Relaxed structures from a DFT study of H2S adsorbed on bare bixbyite In2O3(111)

They can include metastable forms and reference structures, such as a clean host or a free molecule. Learned potentials proposed many of the starting structures, and made any amorphous part.

A slab (H2In48O72S), relaxed in r2SCAN+rVV10 with the first 40 atoms held:
123
Lattice="14.3236 0 0 -7.1618 12.4046 0 0 0 25" pbc="T T F"
O -0.072 6.263 5
O 1.769 9.211 5
O -1.705 9.331 5
O 3.417 6.011 5.369
O -3.668 6.436 5.37
O 0.243 12.359 5.369
O 10.505 0.03 5.508
O 8.788 2.981 5.468
O 1.933 3.287 5.507
O 5.347 3.3 5.468
O 7.343 6.12 5.468
O 9.039 9.083 5.508
In -0.003 8.268 5.784
In 6.966 1.944 5.857
In 9.152 5.06 5.857
In 5.36 5.396 5.857
In -1.804 5.543 5.966
In 3.259 8.071 5.965
In -1.462 11.191 5.966
In 10.611 2.016 6.104
In 3.6 2.203 6.105
In 1.517 5.307 6.093
In 7.268 8.181 6.105
In -3.327 8.433 6.094
In 1.802 11.065 6.093
In 0.326 2.225 6.333
In -5.4 11.005 6.333
In 5.066 11.575 6.333
O 1.904 0.682 6.372
O 12.775 1.308 6.37
O 6.798 10.41 6.373
O 5.116 0.781 6.595
O 11.085 4.04 6.595
O 5.277 7.579 6.595
O -0.346 4.232 6.854
O 3.665 9.989 6.854
O -3.326 10.585 6.854
O 1.596 7.308 7.069
O -1.633 7.364 7.07
O 0.03 10.133 7.069
O 8.793 5.138 7.949
O 7.225 2.199 7.953
O 5.452 5.051 7.955
O 10.513 1.802 8.227
O 3.473 2.398 8.226
O 7.49 8.207 8.237
O 1.938 4.865 8.36
O -3.911 8.296 8.359
O 1.971 11.623 8.384
O 0.31 1.986 8.468
O -5.601 11.153 8.462
O 5.305 11.663 8.481
In 5.369 1.307 8.736
In 10.524 3.975 8.75
In 2.05 0.833 8.787
In 12.575 1.357 8.797
In 5.609 7.131 8.756
In 6.89 10.215 8.899
In -0.001 4.137 8.964
In 7.159 4.132 8.973
In -3.581 10.334 8.969
In 3.582 10.33 8.986
In 1.74 6.911 9.115
In -2.043 7.452 9.134
In 0.268 10.435 9.142
In 8.714 1.126 9.191
In 3.796 4.291 9.182
In 8.976 6.962 9.164
O 3.921 0.004 9.527
O -0.292 6.264 9.451
O 1.868 8.997 9.497
O -1.932 3.385 9.571
O 5.216 9.043 9.625
O -1.611 9.562 9.564
O 6.83 0.065 9.71
O 10.848 5.852 9.679
O 3.805 6.47 9.708
O 5.511 3.116 9.984
O 8.863 3.197 9.983
O 7.083 6.059 9.981
O 12.684 0.95 10.847
O 1.635 0.874 10.863
O 7.253 10.503 10.982
O 0.338 4.024 11.083
O -3.945 10.232 11.058
O 3.497 10.668 11.11
O 3.235 4.229 11.338
O 9.199 7.434 11.273
O 9.037 0.671 11.356
O -1.923 7.519 11.419
In -0.334 6.037 11.589
O 1.545 6.951 11.584
In 2.072 9.1 11.636
O 0.311 10.225 11.641
In -3.753 12.324 11.713
In 7.059 0.047 11.841
In -1.543 2.963 11.836
In 10.722 6.041 11.822
In 3.704 6.254 11.838
In -1.905 9.615 11.779
In 5.395 9.578 11.881
In 14.264 0.023 12.037
In 11.042 0.176 11.985
In 1.789 2.733 11.96
In 8.95 2.854 12.086
In 5.177 3.215 12.084
In 7.365 6.304 12.079
In 8.754 9.359 12.133
O -1.932 4.965 12.437
O 3.82 8.237 12.444
O -1.901 11.637 12.429
O 6.968 2.131 12.472
O 8.973 4.945 12.466
O 5.528 5.288 12.479
O 3.646 1.853 12.577
O 10.898 2.235 12.578
O 6.955 8.29 12.633
O 0.058 1.978 12.909
O 5.412 11.458 12.933
O -5.458 11.484 13.061
S -3.523 8.753 13.801
H -5.408 11.614 14.014
H -3.567 9.794 14.649

A slab (H2In48O72S), relaxed in r2SCAN+rVV10 with the first 40 atoms held:
123
Lattice="14.3236 0 0 -7.1618 12.4046 0 0 0 25" pbc="T T F"
O -0.072 6.263 5
O 1.769 9.211 5
O -1.705 9.331 5
O 3.417 6.011 5.369
O -3.668 6.436 5.37
O 0.243 12.359 5.369
O 10.505 0.03 5.508
O 8.788 2.981 5.468
O 1.933 3.287 5.507
O 5.347 3.3 5.468
O 7.343 6.12 5.468
O 9.039 9.083 5.508
In -0.003 8.268 5.784
In 6.966 1.944 5.857
In 9.152 5.06 5.857
In 5.36 5.396 5.857
In -1.804 5.543 5.966
In 3.259 8.071 5.965
In -1.462 11.191 5.966
In 10.611 2.016 6.104
In 3.6 2.203 6.105
In 1.517 5.307 6.093
In 7.268 8.181 6.105
In -3.327 8.433 6.094
In 1.802 11.065 6.093
In 0.326 2.225 6.333
In -5.4 11.005 6.333
In 5.066 11.575 6.333
O 1.904 0.682 6.372
O 12.775 1.308 6.37
O 6.798 10.41 6.373
O 5.116 0.781 6.595
O 11.085 4.04 6.595
O 5.277 7.579 6.595
O -0.346 4.232 6.854
O 3.665 9.989 6.854
O -3.326 10.585 6.854
O 1.596 7.308 7.069
O -1.633 7.364 7.07
O 0.03 10.133 7.069
O 5.429 5.034 7.944
O 8.8 5.133 7.95
O 7.22 2.194 7.953
O 10.518 1.821 8.231
O 3.465 2.378 8.233
O 7.478 8.203 8.229
O -3.915 8.297 8.345
O 1.93 4.863 8.362
O 1.986 11.643 8.377
O 0.312 1.983 8.473
O -5.597 11.14 8.473
O 5.314 11.665 8.482
In 5.358 1.291 8.739
In 2.045 0.823 8.802
In 12.573 1.363 8.801
In 10.536 4.011 8.782
In 5.591 7.125 8.75
In 6.888 10.204 8.903
In -0.003 4.14 8.969
In 7.144 4.122 8.964
In -3.6 10.317 8.978
In 3.594 10.338 8.982
In 1.731 6.91 9.115
In 8.966 6.947 9.134
In -2.065 7.432 9.132
In 0.304 10.456 9.117
In 8.723 1.147 9.189
In 3.786 4.281 9.182
O -0.306 6.273 9.463
O 1.884 8.999 9.479
O -1.592 9.565 9.479
O -1.927 3.392 9.57
O 5.211 9.04 9.626
O -3.246 12.377 9.554
O 6.832 0.071 9.713
O 3.791 6.462 9.709
O 10.849 5.886 9.758
O 5.498 3.098 9.983
O 8.858 3.212 9.98
O 7.027 6.027 9.956
O 1.637 0.846 10.882
O 12.686 0.965 10.853
O 7.255 10.502 10.986
O 0.331 4.03 11.092
O -3.879 10.162 11.139
O 3.504 10.68 11.106
O 9.081 7.46 11.157
O 3.219 4.213 11.335
O 9.048 0.699 11.35
O -1.88 7.622 11.486
In -0.352 6.05 11.599
O 1.534 6.958 11.572
In 2.092 9.098 11.614
In -1.765 9.684 11.618
O 0.364 10.273 11.575
In -3.752 12.289 11.746
In 7.075 0.095 11.839
In -1.557 2.999 11.841
In 3.685 6.247 11.838
In 5.38 9.581 11.885
In 14.26 0.022 12.05
In 11.044 0.196 11.986
In 1.782 2.721 11.96
In 10.672 6.228 11.986
In 7.321 6.304 12.042
In 8.96 2.906 12.085
In 5.165 3.213 12.081
In 8.713 9.315 12.129
O -1.966 5.015 12.412
O 3.807 8.233 12.447
O -1.866 11.61 12.442
O 6.972 2.153 12.473
O 8.933 4.982 12.476
O 5.495 5.281 12.485
O 3.649 1.831 12.573
O 10.897 2.256 12.585
O 6.892 8.274 12.641
O 0.05 1.981 12.91
O 5.405 11.465 12.936
O -5.444 11.427 13.068
S -4.019 8.101 13.918
H -5.366 11.514 14.025
H 9.308 7.528 14.615

A slab (H2In48O72S), relaxed in r2SCAN+rVV10 with the first 40 atoms held:
123
Lattice="14.3236 0 0 -7.1618 12.4046 0 0 0 25" pbc="T T F"
O -0.072 6.263 5
O 1.769 9.211 5
O -1.705 9.331 5
O 3.417 6.011 5.369
O -3.668 6.436 5.37
O 0.243 12.359 5.369
O 10.505 0.03 5.508
O 8.788 2.981 5.468
O 1.933 3.287 5.507
O 5.347 3.3 5.468
O 7.343 6.12 5.468
O 9.039 9.083 5.508
In -0.003 8.268 5.784
In 6.966 1.944 5.857
In 9.152 5.06 5.857
In 5.36 5.396 5.857
In -1.804 5.543 5.966
In 3.259 8.071 5.965
In -1.462 11.191 5.966
In 10.611 2.016 6.104
In 3.6 2.203 6.105
In 1.517 5.307 6.093
In 7.268 8.181 6.105
In -3.327 8.433 6.094
In 1.802 11.065 6.093
In 0.326 2.225 6.333
In -5.4 11.005 6.333
In 5.066 11.575 6.333
O 1.904 0.682 6.372
O 12.775 1.308 6.37
O 6.798 10.41 6.373
O 5.116 0.781 6.595
O 11.085 4.04 6.595
O 5.277 7.579 6.595
O -0.346 4.232 6.854
O 3.665 9.989 6.854
O -3.326 10.585 6.854
O 1.596 7.308 7.069
O -1.633 7.364 7.07
O 0.03 10.133 7.069
O 7.217 2.198 7.957
O 5.451 5.048 7.956
O 8.812 5.155 7.961
O 10.518 1.819 8.235
O 3.47 2.382 8.235
O 7.488 8.201 8.234
O 1.934 4.866 8.365
O -3.913 8.292 8.367
O 1.978 11.645 8.37
O 0.308 1.984 8.467
O -5.598 11.136 8.469
O 5.281 11.679 8.468
In 2.045 0.821 8.829
In 5.347 1.288 8.754
In 12.579 1.361 8.827
In 10.531 3.999 8.766
In 5.599 7.125 8.752
In 6.849 10.215 8.831
In 0.003 4.131 8.968
In 7.158 4.133 8.968
In -3.584 10.332 8.974
In 3.579 10.337 8.975
In 1.738 6.908 9.115
In -2.053 7.438 9.123
In 0.306 10.456 9.116
In 8.718 1.146 9.189
In 3.791 4.279 9.191
In 8.971 6.977 9.195
O -0.311 6.275 9.472
O 1.875 8.994 9.48
O -1.569 9.536 9.477
O -1.932 3.404 9.577
O 5.177 9.028 9.58
O -3.252 12.374 9.579
O 6.83 0.067 9.713
O 3.8 6.453 9.712
O 10.844 5.886 9.755
O 5.512 3.113 9.987
O 8.862 3.219 9.984
O 7.088 6.063 9.982
O 1.625 0.898 10.878
O 12.718 0.962 10.879
O 7.12 10.539 10.882
O 0.346 4.031 11.086
O -3.84 10.083 11.098
O 3.491 10.687 11.096
O 3.233 4.223 11.35
O 9.167 7.498 11.327
O 9.041 0.695 11.352
In -0.326 6.034 11.601
O 1.546 6.958 11.576
O -1.883 7.591 11.561
In 2.09 9.099 11.613
In -1.762 9.671 11.611
O 0.362 10.268 11.579
In 7.05 0.089 11.841
In -1.524 2.964 11.846
In 3.702 6.251 11.841
In 10.715 6.133 11.903
In 5.35 9.61 11.859
In -3.842 12.235 11.854
In 11.056 0.203 11.984
In 1.798 2.721 11.978
In 8.614 9.48 11.983
In 8.951 2.878 12.081
In 5.162 3.206 12.087
In 7.337 6.328 12.076
In 14.317 0 12.162
O 3.81 8.238 12.443
O -1.883 11.591 12.442
O 6.97 2.146 12.482
O -1.923 4.977 12.458
O 8.944 4.965 12.5
O 5.521 5.287 12.485
O 3.66 1.829 12.579
O 10.896 2.268 12.586
O 6.904 8.315 12.597
O 0.064 2.006 12.946
O -5.466 11.339 12.949
O 5.383 11.467 12.951
H -2.639 5.787 14.477
H 9.753 5.785 14.617
S -3.601 6.724 14.656

A slab (H2In48O72S), relaxed in r2SCAN+rVV10 with the first 40 atoms held:
123
Lattice="14.3236 0 0 -7.1618 12.4046 0 0 0 25" pbc="T T F"
O -0.072 6.263 5
O 1.769 9.211 5
O -1.705 9.331 5
O 3.417 6.011 5.369
O -3.668 6.436 5.37
O 0.243 12.359 5.369
O 10.505 0.03 5.508
O 8.788 2.981 5.468
O 1.933 3.287 5.507
O 5.347 3.3 5.468
O 7.343 6.12 5.468
O 9.039 9.083 5.508
In -0.003 8.268 5.784
In 6.966 1.944 5.857
In 9.152 5.06 5.857
In 5.36 5.396 5.857
In -1.804 5.543 5.966
In 3.259 8.071 5.965
In -1.462 11.191 5.966
In 10.611 2.016 6.104
In 3.6 2.203 6.105
In 1.517 5.307 6.093
In 7.268 8.181 6.105
In -3.327 8.433 6.094
In 1.802 11.065 6.093
In 0.326 2.225 6.333
In -5.4 11.005 6.333
In 5.066 11.575 6.333
O 1.904 0.682 6.372
O 12.775 1.308 6.37
O 6.798 10.41 6.373
O 5.116 0.781 6.595
O 11.085 4.04 6.595
O 5.277 7.579 6.595
O -0.346 4.232 6.854
O 3.665 9.989 6.854
O -3.326 10.585 6.854
O 1.596 7.308 7.069
O -1.633 7.364 7.07
O 0.03 10.133 7.069
O 7.216 2.195 7.96
O 5.452 5.052 7.958
O 8.805 5.16 7.954
O 10.518 1.817 8.232
O 3.476 2.382 8.236
O 7.487 8.205 8.235
O 1.93 4.863 8.372
O -3.916 8.296 8.367
O 1.975 11.642 8.361
O 0.308 1.987 8.469
O -5.6 11.14 8.469
O 5.277 11.682 8.47
In 10.53 3.993 8.75
In 2.047 0.825 8.831
In 5.357 1.28 8.768
In 12.579 1.364 8.828
In 5.601 7.126 8.754
In 6.848 10.22 8.829
In -0.003 4.131 8.976
In 7.158 4.137 8.968
In -3.586 10.335 8.973
In 3.574 10.335 8.971
In 1.737 6.904 9.115
In -2.05 7.445 9.117
In 0.302 10.464 9.122
In 8.713 1.144 9.185
In 3.793 4.276 9.193
In 8.969 6.98 9.19
O -0.314 6.278 9.481
O 1.874 8.99 9.473
O -1.572 9.532 9.478
O -1.938 3.403 9.583
O 5.177 9.03 9.579
O -3.253 12.373 9.577
O 10.849 5.887 9.712
O 3.802 6.453 9.715
O 6.837 0.065 9.751
O 5.517 3.116 9.987
O 8.868 3.238 9.975
O 7.099 6.072 9.987
O 1.632 0.902 10.882
O 12.723 0.969 10.881
O 7.119 10.546 10.881
O 0.34 4.032 11.099
O -3.844 10.087 11.092
O 3.487 10.675 11.094
O 9.075 0.717 11.299
O 9.199 7.491 11.349
O 3.24 4.222 11.353
In -0.332 6.039 11.613
O 1.547 6.947 11.578
O -1.908 7.585 11.581
In 2.091 9.08 11.603
In -1.768 9.671 11.611
O 0.362 10.238 11.577
In 10.721 6.074 11.84
In 3.713 6.245 11.843
In 7.117 0.06 11.912
In -1.525 2.96 11.867
In 5.351 9.606 11.852
In -3.828 12.239 11.856
In 11.058 0.197 11.959
In 1.803 2.723 11.984
In 8.617 9.485 11.979
In 8.97 2.885 12.064
In 5.181 3.2 12.088
In 7.355 6.326 12.087
In 14.322 0 12.166
O -1.941 4.979 12.443
O 3.812 8.233 12.449
O -1.875 11.588 12.437
O 6.998 2.161 12.49
O 8.98 4.976 12.481
O 5.536 5.286 12.482
O 3.669 1.833 12.584
O 10.896 2.248 12.625
O 6.912 8.317 12.579
O -5.462 11.343 12.948
O 0.069 2.003 12.954
O 5.375 11.465 12.951
H 9.106 0.837 14.52
H 2.038 11.306 14.51
S 1.058 12.227 14.577

A slab (H2In48O72S), relaxed in r2SCAN+rVV10 with the first 40 atoms held:
123
Lattice="14.3236 0 0 -7.1618 12.4046 0 0 0 25" pbc="T T F"
O -0.072 6.263 5
O 1.769 9.211 5
O -1.705 9.331 5
O 3.417 6.011 5.369
O -3.668 6.436 5.37
O 0.243 12.359 5.369
O 10.505 0.03 5.508
O 8.788 2.981 5.468
O 1.933 3.287 5.507
O 5.347 3.3 5.468
O 7.343 6.12 5.468
O 9.039 9.083 5.508
In -0.003 8.268 5.784
In 6.966 1.944 5.857
In 9.152 5.06 5.857
In 5.36 5.396 5.857
In -1.804 5.543 5.966
In 3.259 8.071 5.965
In -1.462 11.191 5.966
In 10.611 2.016 6.104
In 3.6 2.203 6.105
In 1.517 5.307 6.093
In 7.268 8.181 6.105
In -3.327 8.433 6.094
In 1.802 11.065 6.093
In 0.326 2.225 6.333
In -5.4 11.005 6.333
In 5.066 11.575 6.333
O 1.904 0.682 6.372
O 12.775 1.308 6.37
O 6.798 10.41 6.373
O 5.116 0.781 6.595
O 11.085 4.04 6.595
O 5.277 7.579 6.595
O -0.346 4.232 6.854
O 3.665 9.989 6.854
O -3.326 10.585 6.854
O 1.596 7.308 7.069
O -1.633 7.364 7.07
O 0.03 10.133 7.069
O 7.245 2.185 7.944
O 5.473 5.054 7.95
O 8.809 5.155 7.953
O 10.527 1.812 8.233
O 3.475 2.375 8.229
O 7.483 8.198 8.232
O 1.929 4.866 8.346
O -3.919 8.304 8.377
O 1.98 11.645 8.362
O 0.307 1.987 8.473
O -5.601 11.175 8.482
O 5.283 11.684 8.474
In 10.521 3.995 8.739
In 5.353 1.28 8.751
In 12.583 1.36 8.802
In 5.577 7.119 8.782
In 6.852 10.208 8.801
In 2.038 0.864 8.904
In 0.023 4.128 8.978
In 7.177 4.126 8.965
In -3.593 10.349 8.982
In 3.573 10.332 8.969
In 3.82 4.291 9.134
In 1.753 6.901 9.131
In -2.051 7.44 9.118
In 0.307 10.449 9.115
In 8.718 1.139 9.182
In 8.964 6.981 9.189
O -0.33 6.244 9.479
O 1.878 9.003 9.463
O -1.579 9.537 9.48
O -1.939 3.405 9.554
O 5.183 9.04 9.57
O -3.277 12.399 9.627
O 6.827 0.052 9.709
O 10.841 5.881 9.713
O 3.797 6.453 9.758
O 5.585 3.072 9.956
O 8.886 3.212 9.983
O 7.108 6.066 9.981
O 12.768 0.995 10.883
O 7.14 10.505 10.852
O 1.596 1.032 10.987
O 0.296 3.964 11.139
O -3.844 10.099 11.107
O 3.501 10.676 11.092
O 3.318 4.134 11.157
O 9.061 0.681 11.335
O 9.189 7.487 11.35
O 1.496 6.966 11.486
In -0.347 6.035 11.618
O -1.922 7.584 11.574
In 2.094 9.075 11.599
In -1.768 9.668 11.614
O 0.364 10.255 11.572
In -1.609 3.011 11.746
In 7.066 0.068 11.838
In 10.698 6.08 11.839
In 5.338 9.557 11.841
In -3.83 12.274 11.886
In 11.072 0.183 11.96
In 5.199 3.188 12.042
In 3.589 6.128 11.986
In 8.627 9.467 11.985
In 1.895 2.889 12.13
In 8.954 2.867 12.081
In 7.322 6.307 12.085
In 7.17 12.339 12.05
O -1.965 4.984 12.442
O 3.797 8.195 12.412
O -1.876 11.585 12.447
O 6.998 2.119 12.485
O 8.968 4.962 12.473
O 5.538 5.246 12.476
O 3.707 1.832 12.642
O 10.909 2.245 12.573
O 6.917 8.309 12.585
O -5.474 11.354 12.936
O 5.416 11.458 12.91
O -0.017 1.977 13.068
S 2.151 4.875 13.918
H -0.131 2.002 14.025
H 3.145 4.298 14.615

A slab (H2In48O72S), relaxed in r2SCAN+rVV10 with the first 40 atoms held:
123
Lattice="14.3236 0 0 -7.1618 12.4046 0 0 0 25" pbc="T T F"
O -0.072 6.263 5
O 1.769 9.211 5
O -1.705 9.331 5
O 3.417 6.011 5.369
O -3.668 6.436 5.37
O 0.243 12.359 5.369
O 10.505 0.03 5.508
O 8.788 2.981 5.468
O 1.933 3.287 5.507
O 5.347 3.3 5.468
O 7.343 6.12 5.468
O 9.039 9.083 5.508
In -0.003 8.268 5.784
In 6.966 1.944 5.857
In 9.152 5.06 5.857
In 5.36 5.396 5.857
In -1.804 5.543 5.966
In 3.259 8.071 5.965
In -1.462 11.191 5.966
In 10.611 2.016 6.104
In 3.6 2.203 6.105
In 1.517 5.307 6.093
In 7.268 8.181 6.105
In -3.327 8.433 6.094
In 1.802 11.065 6.093
In 0.326 2.225 6.333
In -5.4 11.005 6.333
In 5.066 11.575 6.333
O 1.904 0.682 6.372
O 12.775 1.308 6.37
O 6.798 10.41 6.373
O 5.116 0.781 6.595
O 11.085 4.04 6.595
O 5.277 7.579 6.595
O -0.346 4.232 6.854
O 3.665 9.989 6.854
O -3.326 10.585 6.854
O 1.596 7.308 7.069
O -1.633 7.364 7.07
O 0.03 10.133 7.069
O 7.217 2.197 7.958
O 5.45 5.048 7.956
O 8.81 5.154 7.96
O 10.517 1.819 8.235
O 3.47 2.382 8.235
O 7.488 8.2 8.234
O 1.933 4.865 8.365
O -3.913 8.294 8.366
O 1.979 11.644 8.37
O 0.308 1.984 8.468
O -5.598 11.135 8.47
O 5.28 11.679 8.469
In 2.044 0.821 8.829
In 5.347 1.288 8.754
In 12.579 1.361 8.83
In 10.531 3.999 8.766
In 5.598 7.123 8.751
In 6.848 10.214 8.827
In 0.001 4.131 8.971
In 7.157 4.133 8.968
In -3.582 10.333 8.972
In 3.579 10.336 8.976
In 1.736 6.907 9.115
In -2.052 7.438 9.125
In 0.308 10.457 9.116
In 8.718 1.146 9.189
In 3.79 4.278 9.191
In 8.972 6.975 9.191
O -0.31 6.274 9.474
O 1.876 8.993 9.481
O -1.568 9.539 9.474
O -1.933 3.402 9.576
O 5.178 9.026 9.581
O -3.253 12.374 9.58
O 6.83 0.067 9.713
O 3.798 6.452 9.713
O 10.842 5.887 9.75
O 5.511 3.113 9.987
O 8.862 3.219 9.985
O 7.087 6.063 9.981
O 1.625 0.896 10.88
O 12.717 0.963 10.881
O 7.117 10.538 10.879
O 0.344 4.031 11.09
O -3.837 10.085 11.095
O 3.492 10.684 11.098
O 9.166 7.496 11.321
O 9.041 0.693 11.35
O 3.232 4.222 11.35
O -1.887 7.595 11.55
In -0.331 6.035 11.608
O 1.543 6.958 11.579
In 2.091 9.097 11.614
In -1.759 9.673 11.608
O 0.364 10.268 11.578
In 7.051 0.088 11.841
In 3.7 6.249 11.841
In -1.528 2.968 11.853
In 10.72 6.138 11.905
In 5.353 9.606 11.863
In -3.841 12.236 11.854
In 11.056 0.199 11.985
In 1.796 2.721 11.98
In 8.615 9.482 11.965
In 8.952 2.875 12.081
In 5.161 3.205 12.087
In 7.338 6.325 12.073
In 14.317 0 12.164
O -1.936 4.982 12.442
O 3.813 8.235 12.443
O -1.883 11.59 12.443
O 6.97 2.146 12.482
O 8.946 4.964 12.505
O 5.521 5.287 12.485
O 3.658 1.828 12.581
O 10.895 2.261 12.589
O 6.917 8.314 12.611
O 0.062 2.005 12.948
O -5.465 11.334 12.948
O 5.385 11.463 12.953
H 9.786 5.702 14.516
S -3.815 6.838 14.661
H 9.394 7.595 14.654

A slab (H2In48O72S), relaxed in r2SCAN+rVV10 with the first 40 atoms held:
123
Lattice="14.3236 0 0 -7.1618 12.4046 0 0 0 25" pbc="T T F"
O -0.072 6.263 5
O 1.769 9.211 5
O -1.705 9.331 5
O 3.417 6.011 5.369
O -3.668 6.436 5.37
O 0.243 12.359 5.369
O 10.505 0.03 5.508
O 8.788 2.981 5.468
O 1.933 3.287 5.507
O 5.347 3.3 5.468
O 7.343 6.12 5.468
O 9.039 9.083 5.508
In -0.003 8.268 5.784
In 6.966 1.944 5.857
In 9.152 5.06 5.857
In 5.36 5.396 5.857
In -1.804 5.543 5.966
In 3.259 8.071 5.965
In -1.462 11.191 5.966
In 10.611 2.016 6.104
In 3.6 2.203 6.105
In 1.517 5.307 6.093
In 7.268 8.181 6.105
In -3.327 8.433 6.094
In 1.802 11.065 6.093
In 0.326 2.225 6.333
In -5.4 11.005 6.333
In 5.066 11.575 6.333
O 1.904 0.682 6.372
O 12.775 1.308 6.37
O 6.798 10.41 6.373
O 5.116 0.781 6.595
O 11.085 4.04 6.595
O 5.277 7.579 6.595
O -0.346 4.232 6.854
O 3.665 9.989 6.854
O -3.326 10.585 6.854
O 1.596 7.308 7.069
O -1.633 7.364 7.07
O 0.03 10.133 7.069
O 7.216 2.198 7.958
O 5.451 5.048 7.956
O 8.812 5.156 7.961
O 10.518 1.819 8.235
O 3.47 2.383 8.235
O 7.488 8.201 8.234
O 1.933 4.866 8.365
O -3.914 8.293 8.367
O 1.978 11.644 8.37
O 0.309 1.984 8.467
O -5.598 11.136 8.469
O 5.281 11.679 8.468
In 2.045 0.821 8.829
In 5.347 1.289 8.754
In 12.579 1.361 8.827
In 10.531 3.999 8.765
In 5.6 7.124 8.753
In 6.849 10.215 8.829
In 0.002 4.131 8.969
In 7.158 4.134 8.97
In -3.584 10.332 8.974
In 3.579 10.337 8.975
In 1.737 6.907 9.116
In -2.054 7.436 9.122
In 0.307 10.456 9.116
In 8.718 1.145 9.188
In 3.791 4.279 9.191
In 8.971 6.977 9.198
O -0.312 6.277 9.476
O 1.875 8.993 9.48
O -1.568 9.532 9.477
O -1.932 3.403 9.575
O 5.177 9.028 9.579
O -3.252 12.373 9.579
O 6.83 0.066 9.713
O 3.799 6.453 9.713
O 10.846 5.888 9.752
O 5.512 3.113 9.988
O 8.863 3.216 9.983
O 7.089 6.064 9.985
O 1.626 0.897 10.879
O 12.717 0.963 10.879
O 7.119 10.542 10.88
O 0.348 4.029 11.085
O -3.839 10.085 11.097
O 3.49 10.686 11.096
O 9.172 7.499 11.328
O 9.042 0.695 11.351
O 3.234 4.223 11.35
In -0.328 6.033 11.606
O 1.544 6.957 11.579
O -1.886 7.594 11.582
In 2.09 9.098 11.613
In -1.761 9.673 11.608
O 0.362 10.268 11.58
In 7.05 0.089 11.841
In -1.524 2.964 11.846
In 3.705 6.251 11.841
In 10.717 6.125 11.905
In 5.35 9.609 11.858
In -3.841 12.235 11.854
In 11.056 0.202 11.985
In 1.798 2.721 11.978
In 8.611 9.48 11.978
In 8.952 2.877 12.081
In 5.163 3.207 12.088
In 7.343 6.326 12.083
In 14.318 0 12.162
O -1.927 4.974 12.448
O 3.809 8.238 12.444
O -1.883 11.59 12.446
O 6.97 2.145 12.482
O 8.95 4.963 12.485
O 5.522 5.287 12.485
O 3.66 1.828 12.58
O 10.897 2.265 12.592
O 6.904 8.315 12.59
O 0.064 2.006 12.947
O -5.465 11.337 12.95
O 5.383 11.466 12.952
H 10.991 5.433 14.69
S -3.839 6.68 14.66
H -2.635 7.229 14.899
